Relaxed surfaces of GdPdAl (Pnma)

Miller indices refer to the conventional cell with roughly a = 7.0 Å, b = 4.4 Å, c = 7.8 Å. A slab's termination, or an adsorbate's site, needn't be the most stable one. Unless it was free, the lattice is the bulk crystal's, which may come from another functional.

A (101) slab (16 Al, 16 Gd and 16 Pd atoms), relaxed in r2SCAN:
48
Lattice="8.9045 0 0 0.0345 10.4505 0 0 0 24.2756" pbc="T T F"
Gd 3.339 2.287 7.802
Gd 7.791 2.287 7.802
Pd 1.084 0.141 8.015
Pd 5.536 0.141 8.015
Gd 1.111 7.719 8.043
Gd 5.563 7.719 8.043
Al 3.332 5.457 8.508
Al 7.784 5.457 8.508
Pd 1.111 4.07 8.898
Pd 5.563 4.07 8.898
Al 3.343 9.908 9.026
Al 7.795 9.908 9.026
Al 1.112 1.666 9.982
Al 5.564 1.666 9.982
Pd 3.349 7.501 10.037
Pd 7.801 7.501 10.037
Al 1.122 6.05 10.63
Al 5.574 6.05 10.63
Gd 3.342 3.768 11.028
Gd 7.794 3.768 11.028
Pd 3.334 0.906 11.235
Pd 7.787 0.906 11.235
Gd 1.129 9.297 11.344
Gd 5.581 9.297 11.344
Gd 3.358 6.913 12.932
Gd 7.81 6.913 12.932
Pd 1.118 4.854 13.041
Pd 5.57 4.854 13.041
Gd 1.111 1.992 13.248
Gd 5.563 1.992 13.248
Al 3.365 10.16 13.646
Al 7.817 10.16 13.646
Pd 1.138 8.709 14.238
Pd 5.59 8.709 14.238
Al 3.341 4.094 14.293
Al 7.793 4.094 14.293
Al 1.144 6.303 15.25
Al 5.596 6.303 15.25
Pd 3.342 1.69 15.378
Pd 7.794 1.69 15.378
Al 1.12 0.303 15.768
Al 5.573 0.303 15.768
Gd 3.376 8.491 16.233
Gd 7.828 8.491 16.233
Pd 3.369 5.619 16.261
Pd 7.821 5.619 16.261
Gd 1.113 3.473 16.474
Gd 5.566 3.473 16.474

A (210) slab (16 Al, 16 Gd and 16 Pd atoms), relaxed in r2SCAN:
48
Lattice="7.7585 0 0 0 11.3003 0 0 0 25.3144" pbc="T T F"
Pd 4.899 0.391 8.017
Gd 6.359 2.859 8.028
Pd 6.738 6.041 8.017
Gd 5.279 8.509 8.028
Al 4.345 5.316 8.523
Al 7.293 10.966 8.523
Al 3.314 2.46 8.593
Al 0.566 8.11 8.593
Gd 1.402 4.969 9.026
Gd 2.477 10.619 9.026
Pd 0.868 1.848 9.339
Pd 3.011 7.498 9.339
Pd 4.834 3.773 10.514
Pd 6.804 9.423 10.514
Gd 5.266 0.714 10.784
Gd 6.371 6.365 10.784
Al 7.272 3.204 11.162
Al 4.366 8.854 11.162
Al 0.494 0.247 11.374
Al 3.385 5.897 11.374
Gd 2.469 2.763 11.782
Gd 1.41 8.414 11.782
Pd 0.899 5.315 12.092
Pd 2.98 10.965 12.092
Pd 6.86 1.675 13.223
Pd 4.778 7.325 13.223
Gd 5.289 4.226 13.533
Gd 6.348 9.876 13.533
Al 4.374 1.092 13.941
Al 7.264 6.743 13.941
Al 0.486 3.786 14.153
Al 3.394 9.436 14.153
Gd 1.387 0.625 14.53
Gd 2.492 6.275 14.53
Pd 2.924 3.217 14.8
Pd 0.955 8.868 14.8
Pd 6.89 5.141 15.976
Pd 4.748 10.791 15.976
Gd 6.357 2.02 16.288
Gd 5.281 7.67 16.288
Al 4.444 4.529 16.722
Al 7.194 10.179 16.722
Al 3.415 1.674 16.79
Al 0.465 7.324 16.79
Pd 1.021 0.949 17.298
Gd 1.399 4.131 17.287
Pd 2.858 6.6 17.298
Gd 2.48 9.781 17.287

A (112) slab (32 Al, 32 Gd and 32 Pd atoms), relaxed in r2SCAN:
96
Lattice="11.8103 0 0 5.1487 15.1581 0 0 0 24.9221" pbc="T T F"
Al 10.166 4.857 7.873
Al 6.835 12.436 7.873
Pd 5.531 0.171 8.003
Gd 2.868 1.517 8.011
Pd 14.01 7.75 8.003
Gd 11.348 9.096 8.011
Pd 12.591 3.972 8.053
Pd 9.26 11.551 8.053
Gd 7.082 5.807 8.189
Gd 15.562 13.386 8.189
Al 8.023 0.765 8.367
Al 5.816 2.74 8.385
Al 4.693 8.344 8.367
Al 14.296 10.319 8.385
Gd 3.477 5.075 8.597
Gd 11.956 12.654 8.597
Gd 11.021 1.8 8.744
Gd 7.69 9.379 8.744
Pd 8.364 3.221 8.998
Pd 5.034 10.8 8.998
Al 12.27 6.235 9.135
Pd 9.64 7.014 9.06
Al 8.94 13.814 9.135
Pd 6.309 14.593 9.06
Al 1.461 3.523 10.415
Pd 5.407 6.698 10.361
Al 9.941 11.103 10.415
Pd 13.887 14.277 10.361
Pd 4.002 2.845 10.561
Pd 12.482 10.424 10.561
Gd 5.983 0.455 10.723
Gd 14.462 8.035 10.723
Gd 10.257 4.696 10.979
Al 7.963 7.087 11.029
Gd 6.926 12.275 10.979
Al 16.443 14.666 11.029
Al 8.991 1.635 11.09
Al 5.66 9.214 11.09
Gd 6.711 4.031 11.265
Gd 15.191 11.61 11.265
Gd 2.492 0.619 11.553
Gd 10.971 8.198 11.553
Pd 11.601 1.973 11.741
Pd 12.949 5.762 11.726
Pd 8.27 9.552 11.741
Pd 9.618 13.341 11.726
Al 3.734 5.123 11.81
Al 12.213 12.702 11.81
Al 4.746 2.456 13.112
Al 13.225 10.036 13.112
Pd 7.341 1.817 13.196
Pd 8.689 5.606 13.181
Pd 4.01 9.396 13.196
Pd 5.358 13.185 13.181
Gd 5.988 6.96 13.369
Gd 14.467 14.539 13.369
Gd 1.768 3.548 13.657
Gd 10.248 11.127 13.657
Al 11.299 5.944 13.832
Al 7.968 13.523 13.832
Al 0.516 0.492 13.893
Gd 10.033 2.883 13.943
Al 8.996 8.071 13.893
Gd 6.703 10.462 13.943
Gd 2.497 7.124 14.199
Gd 10.977 14.703 14.199
Pd 4.477 4.734 14.361
Pd 12.957 12.313 14.361
Al 7.018 4.056 14.508
Al 15.498 11.635 14.508
Pd 3.072 0.881 14.561
Pd 11.552 8.46 14.561
Al 8.019 1.344 15.788
Al 4.689 8.923 15.788
Pd 10.65 0.565 15.863
Pd 11.926 4.358 15.924
Pd 7.319 8.144 15.863
Pd 8.595 11.937 15.924
Gd 9.269 5.779 16.179
Gd 5.938 13.358 16.179
Gd 5.003 2.504 16.325
Gd 13.482 10.083 16.325
Al 2.663 4.839 16.537
Al 11.143 12.418 16.537
Al 12.266 6.814 16.556
Al 8.936 14.393 16.556
Gd 1.397 1.772 16.733
Gd 9.877 9.351 16.733
Pd 7.699 3.607 16.869
Gd 5.612 6.062 16.911
Pd 2.949 7.408 16.919
Pd 4.368 11.186 16.869
Gd 14.091 13.641 16.911
Pd 11.428 14.987 16.919
Al 10.124 2.723 17.049
Al 6.793 10.302 17.049

A (100) slab (16 Al, 16 Gd and 16 Pd atoms), relaxed in r2SCAN:
48
Lattice="7.7585 0 0 0 8.9045 0 0 0 28.8971" pbc="T T F"
Gd 6.341 1.103 7.859
Gd 6.341 5.555 7.859
Al 3.323 1.118 8.635
Al 3.323 5.57 8.635
Pd 4.84 3.34 8.963
Pd 4.84 7.792 8.963
Pd 0.837 1.111 9.46
Pd 0.837 5.563 9.46
Al 7.247 3.335 9.925
Al 7.247 7.787 9.925
Gd 2.457 3.345 10.661
Gd 2.457 7.797 10.661
Gd 5.285 1.116 11.19
Gd 5.285 5.568 11.19
Al 0.51 1.121 11.987
Al 0.51 5.574 11.987
Pd 6.866 3.345 12.504
Pd 6.866 7.797 12.504
Pd 2.994 1.122 12.886
Pd 2.994 5.574 12.886
Al 4.377 3.347 13.443
Al 4.377 7.799 13.443
Gd 1.407 3.359 14.219
Gd 1.407 7.811 14.219
Gd 6.351 1.128 14.678
Gd 6.351 5.58 14.678
Al 3.382 1.14 15.454
Al 3.382 5.592 15.454
Pd 4.764 3.365 16.011
Pd 4.764 7.817 16.011
Pd 0.893 1.142 16.393
Pd 0.893 5.594 16.393
Al 7.248 3.365 16.91
Al 7.248 7.818 16.91
Gd 2.474 3.371 17.707
Gd 2.474 7.823 17.707
Gd 5.302 1.142 18.236
Gd 5.302 5.594 18.236
Al 0.511 1.152 18.972
Al 0.511 5.604 18.972
Pd 6.921 3.376 19.437
Pd 6.921 7.828 19.437
Pd 2.918 1.147 19.934
Pd 2.918 5.599 19.934
Al 4.436 3.369 20.262
Al 4.436 7.821 20.262
Gd 1.418 3.384 21.038
Gd 1.418 7.836 21.038
